Relaxed point defects in TiRu (Pm-3m)

Each is one defect in a periodic cell, named by the atoms that it adds and removes. Nearby atoms may have rearranged, and its site needn't be the most stable one. Unless it was free, the lattice is the bulk crystal's, which may come from another functional.

Ta in place of one Ti atom (Ru32TaTi31), relaxed in r2SCAN:
64
Lattice="6.1326 -6.1326 -6.1326 6.1326 6.1326 -6.1326 6.1326 6.1326 6.1326" pbc="T T T"
Ti 9.194 0 -9.194
Ru 7.666 -1.533 -7.666
Ru 7.666 1.533 -7.666
Ru 10.732 1.534 -7.666
Ti 6.133 -3.043 -6.133
Ti 6.133 0 -6.133
Ti 9.199 0 -6.133
Ti 6.133 3.043 -6.133
Ti 9.204 3.061 -6.133
Ti 12.265 3.066 -6.133
Ru 4.594 -4.594 -4.594
Ru 4.599 -1.533 -4.599
Ru 7.666 -1.533 -4.599
Ru 4.599 1.533 -4.599
Ru 7.666 1.533 -4.599
Ru 10.732 1.534 -4.599
Ru 4.594 4.594 -4.594
Ru 7.671 4.594 -4.594
Ru 10.732 4.599 -4.599
Ru 13.799 4.599 -4.599
Ti 3.066 -3.066 -3.066
Ti 6.133 -3.061 -3.061
Ti 3.071 0 -3.071
Ti 6.133 0 -3.066
Ti 9.194 0 -3.071
Ti 3.066 3.066 -3.066
Ti 6.133 3.061 -3.061
Ti 9.199 3.066 -3.066
Ti 12.265 3.071 -3.071
Ti 9.204 6.133 -3.061
Ti 12.265 6.133 -3.066
Ti 6.133 6.133 -3.043
Ru 1.538 -1.538 -1.538
Ru 4.599 -1.534 -1.534
Ru 7.666 -1.534 -1.534
Ru 1.538 1.538 -1.538
Ru 4.599 1.534 -1.534
Ru 7.666 1.534 -1.534
Ru 10.727 1.538 -1.538
Ru 4.599 4.599 -1.533
Ru 7.666 4.599 -1.533
Ru 10.732 4.599 -1.534
Ru 7.666 7.666 -1.533
Ru 10.732 7.666 -1.534
Ta 0 0 0
Ti 3.09 0 0
Ti 6.133 0 0
Ti 9.176 0 0
Ti 3.071 3.071 0
Ti 6.133 3.066 0
Ti 9.194 3.071 0
Ti 6.133 6.133 0
Ti 9.199 6.133 0
Ti 9.194 9.194 0
Ru 1.538 1.538 1.538
Ru 4.599 1.534 1.534
Ru 7.666 1.534 1.534
Ru 4.599 4.599 1.533
Ru 7.666 4.599 1.533
Ru 7.666 7.666 1.533
Ti 6.133 6.133 3.043
Ti 3.066 3.066 3.066
Ti 6.133 3.061 3.061
Ru 4.594 4.594 4.594

Ta in place of one Ru atom (Ru31TaTi32), relaxed in r2SCAN:
64
Lattice="6.1326 -6.1326 -6.1326 6.1326 6.1326 -6.1326 6.1326 6.1326 6.1326" pbc="T T T"
Ti 9.201 0.004 -9.2
Ru 7.67 1.535 -7.664
Ru 10.725 1.535 -7.654
Ti 6.138 0.004 -6.129
Ti 9.201 0.004 -6.129
Ti 6.138 3.067 -6.129
Ti 9.201 3.067 -6.129
Ti 12.271 3.066 -6.13
Ru 7.67 -1.503 -4.598
Ru 4.603 1.535 -4.598
Ru 7.67 1.535 -4.598
Ru 10.736 1.535 -4.598
Ru 7.67 4.574 -4.598
Ru 10.746 4.591 -4.598
Ru 13.802 4.602 -4.598
Ti 3.068 -3.066 -3.067
Ti 6.123 -3.05 -3.051
Ti 3.068 0.004 -3.067
Ti 6.138 0.004 -3.067
Ti 9.201 0.004 -3.067
Ti 3.068 3.066 -3.067
Ti 6.138 3.067 -3.067
Ti 9.201 3.067 -3.067
Ti 12.271 3.066 -3.067
Ti 6.123 6.121 -3.051
Ti 9.217 6.121 -3.051
Ti 12.271 6.137 -3.067
Ru 4.603 -1.531 -1.532
Ru 7.67 -1.52 -1.521
Ru 4.614 1.535 -1.542
Ru 7.67 1.535 -1.532
Ru 10.726 1.535 -1.542
Ru 4.603 4.602 -1.532
Ru 7.67 4.591 -1.521
Ru 10.736 4.602 -1.532
Ru 13.802 4.612 -1.542
Ru 7.67 7.668 -1.504
Ru 10.747 7.668 -1.521
Ti 3.084 -0.012 -0.012
Ti 6.138 0.004 0.003
Ti 9.201 0.004 0.003
Ti 3.084 3.083 -0.013
Ti 6.138 3.066 0.003
Ti 9.201 3.066 0.003
Ti 12.256 3.082 -0.012
Ti 6.138 6.137 0.003
Ti 9.201 6.137 0.003
Ti 9.201 9.199 0.003
Ta 1.538 1.536 1.535
Ru 4.632 1.535 1.534
Ru 7.67 1.535 1.535
Ru 10.708 1.535 1.535
Ru 4.614 4.612 1.535
Ru 7.67 4.602 1.535
Ru 10.725 4.612 1.535
Ru 7.67 7.668 1.534
Ru 10.726 10.724 1.535
Ti 3.084 3.083 3.082
Ti 6.138 3.066 3.066
Ti 6.138 6.137 3.066
Ru 4.603 4.602 4.601
Ru 7.67 4.591 4.59
Ru 7.67 7.668 4.573
Ti 6.123 6.122 6.121
